Relaxed structures: F-43m ZnS(100) on Pm-3m K3OI(100)

2 cells of ZnS(100) on 1 of K3OI(100), with [001] along [010]; the film is strained by −2.1% and −2.1% in the plane and +2.6% along its normal. The learned potential PET-MAD placed the film on the substrate, for up to three pairs of terminations. DFT then relaxed up to 6 Å on each side of the interface, with the rest of the substrate held and the rest of the film rigid, and the same atoms of each slab alone.

The interface (4 I, 12 K, 4 O, 14 S and 14 Zn atoms), relaxed in r2SCAN+rVV10:
48
Lattice="5.2581 0 0 0 5.2581 0 0 0 51.2" pbc="T T F"
K 2.632 2.629 6.687
I 5.254 0.002 6.778
O 2.634 2.631 9.214
K 2.624 0.001 9.277
K 0.012 2.636 9.272
I 0 0 11.87
K 2.629 2.629 11.87
K 2.629 0 14.499
K 0 2.629 14.499
O 2.629 2.629 14.499
I 0 0 17.128
K 2.629 2.629 17.128
K 2.629 0 19.757
K 0 2.629 19.757
O 2.629 2.629 19.757
K 2.624 2.616 22.372
I 5.254 5.254 22.385
O 2.63 2.626 24.921
K 0.001 2.65 25.13
K 2.618 5.255 25.125
Zn 2.634 2.627 26.808
S 4.074 1.191 27.7
S 1.204 4.062 27.71
Zn 0.013 2.622 29.104
Zn 2.645 5.253 29.106
S 1.336 1.318 30.475
S 3.949 3.931 30.479
Zn 0.015 5.255 31.844
Zn 2.64 2.625 31.858
S 3.955 1.31 33.227
S 1.325 3.939 33.227
Zn 0.011 2.624 34.604
Zn 2.64 5.253 34.604
S 1.325 1.31 35.981
S 3.955 3.939 35.981
Zn 2.64 2.624 37.358
Zn 0.011 5.253 37.358
S 3.955 1.31 38.736
S 1.325 3.939 38.736
Zn 0.01 2.626 40.092
Zn 2.639 5.254 40.114
S 1.311 1.322 41.485
S 3.964 3.928 41.486
Zn 2.635 2.627 42.867
Zn 0.009 5.254 42.867
S 3.782 1.141 44.288
S 1.495 4.109 44.293
Zn 0.008 2.626 44.513

The strained slab of F-43m ZnS(100) alone (14 S and 14 Zn atoms), relaxed in r2SCAN+rVV10:
28
Lattice="5.2581 0 0 0 5.2581 0 0 0 30.24" pbc="T T F"
Zn 2.638 2.627 6.587
S 4.124 1.143 6.809
S 1.156 4.113 6.812
Zn 0.012 2.626 8.231
Zn 2.644 5.255 8.232
S 1.338 1.323 9.62
S 3.945 3.929 9.62
Zn 2.642 2.626 11.004
Zn 0.013 5.255 10.983
S 3.955 1.31 12.368
S 1.325 3.939 12.368
Zn 0.011 2.624 13.745
Zn 2.64 5.253 13.745
S 1.325 1.31 15.122
S 3.955 3.939 15.122
Zn 2.64 2.624 16.499
Zn 0.011 5.253 16.499
S 3.955 1.31 17.876
S 1.325 3.939 17.876
Zn 0.01 2.626 19.233
Zn 2.639 5.254 19.255
S 1.311 1.322 20.626
S 3.964 3.928 20.627
Zn 2.635 2.627 22.007
Zn 0.009 5.254 22.008
S 3.782 1.141 23.428
S 1.495 4.109 23.433
Zn 0.008 2.626 23.653

The interface (4 I, 12 K, 4 O, 14 S and 14 Zn atoms), relaxed in r2SCAN+rVV10:
48
Lattice="5.2581 0 0 0 5.2581 0 0 0 51.84" pbc="T T F"
K 2.632 2.629 6.546
I 5.254 0.002 6.636
K 2.624 0.001 9.135
K 0.012 2.636 9.131
O 2.634 2.631 9.073
I 0 0 11.729
K 2.629 2.629 11.729
K 2.629 0 14.358
K 0 2.629 14.358
O 2.629 2.629 14.358
I 0 0 16.987
K 2.629 2.629 16.987
K 2.629 0 19.616
K 0 2.629 19.616
O 2.629 2.629 19.616
I 0.019 0.014 22.01
K 2.59 2.584 22.222
K 5.204 2.926 24.715
K 2.949 5.183 24.718
O 2.634 2.612 25.141
S 0.402 0.379 25.983
Zn 1.998 1.976 26.78
Zn 4.8 4.77 27.776
S 3.082 0.662 28.599
S 0.691 3.052 28.601
Zn 4.513 1.863 29.984
Zn 1.895 4.483 29.984
S 0.572 0.54 31.365
S 3.219 3.189 31.363
Zn 1.895 1.865 32.737
Zn 4.524 4.495 32.737
S 3.21 0.551 34.114
S 0.581 3.18 34.114
Zn 4.524 1.865 35.492
Zn 1.895 4.495 35.492
S 0.581 0.551 36.869
S 3.21 3.18 36.869
Zn 1.895 1.865 38.246
Zn 4.524 4.495 38.246
S 3.21 0.551 39.633
S 0.581 3.18 39.608
Zn 4.538 1.883 40.996
Zn 1.877 4.48 40.997
S 0.579 0.553 42.382
S 3.211 3.183 42.382
Zn 2.199 1.567 43.687
Zn 4.221 4.803 43.692
S 3.204 0.554 45.313

The strained slab of F-43m ZnS(100) alone (14 S and 14 Zn atoms), relaxed in r2SCAN+rVV10:
28
Lattice="5.2581 0 0 0 5.2581 0 0 0 33.6" pbc="T T F"
S 0.577 0.552 6.96
Zn 1.586 1.548 8.598
Zn 4.837 4.8 8.596
S 3.21 0.545 9.912
S 0.581 3.175 9.912
Zn 4.507 1.878 11.298
Zn 1.912 4.473 11.298
S 0.58 0.546 12.66
S 3.209 3.175 12.682
Zn 1.894 1.86 14.044
Zn 4.523 4.489 14.044
S 3.209 0.546 15.422
S 0.58 3.175 15.422
Zn 4.523 1.86 16.799
Zn 1.894 4.489 16.799
S 0.58 0.546 18.176
S 3.209 3.175 18.176
Zn 1.894 1.86 19.553
Zn 4.523 4.489 19.553
S 3.209 0.546 20.941
S 0.58 3.175 20.915
Zn 4.537 1.878 22.303
Zn 1.876 4.475 22.304
S 0.578 0.548 23.689
S 3.21 3.179 23.69
Zn 2.197 1.562 24.994
Zn 4.219 4.798 25
S 3.203 0.549 26.62

The interface (4 I, 12 K, 4 O, 14 S and 14 Zn atoms), relaxed in r2SCAN+rVV10:
48
Lattice="5.2581 0 0 0 5.2581 0 0 0 51.84" pbc="T T F"
K 2.631 0.004 6.816
K 0.005 2.63 6.82
O 2.628 2.628 6.952
K 2.623 2.627 9.528
I 5.256 5.254 9.459
K 2.629 0 12.137
K 0 2.629 12.137
O 2.629 2.629 12.137
I 0 0 14.766
K 2.629 2.629 14.766
K 2.629 0 17.395
K 0 2.629 17.395
O 2.629 2.629 17.395
I 0 0 20.024
K 2.629 2.629 20.024
K 5.255 2.608 22.591
K 2.608 5.254 22.592
O 2.627 2.626 22.674
I 5.22 5.219 24.913
K 2.644 2.641 25.326
Zn 0.27 0.267 27.641
S 4.152 1.824 28.233
S 1.827 4.149 28.232
Zn 2.979 0.36 29.643
Zn 0.364 2.975 29.643
S 1.661 1.657 31.028
S 4.31 4.306 31.017
Zn 0.353 0.349 32.407
Zn 2.988 2.984 32.388
S 4.3 1.667 33.772
S 1.67 4.296 33.772
Zn 2.985 0.352 35.149
Zn 0.356 2.981 35.149
S 1.67 1.667 36.526
S 4.3 4.296 36.526
Zn 0.356 0.352 37.903
Zn 2.985 2.981 37.903
S 4.3 1.667 39.28
S 1.67 4.296 39.28
Zn 2.984 0.354 40.637
Zn 0.354 2.982 40.659
S 1.68 1.656 42.031
S 4.285 4.308 42.03
Zn 0.351 0.354 43.411
Zn 2.983 2.981 43.412
S 4.469 1.837 44.837
S 1.498 4.127 44.832
Zn 2.982 0.354 45.057
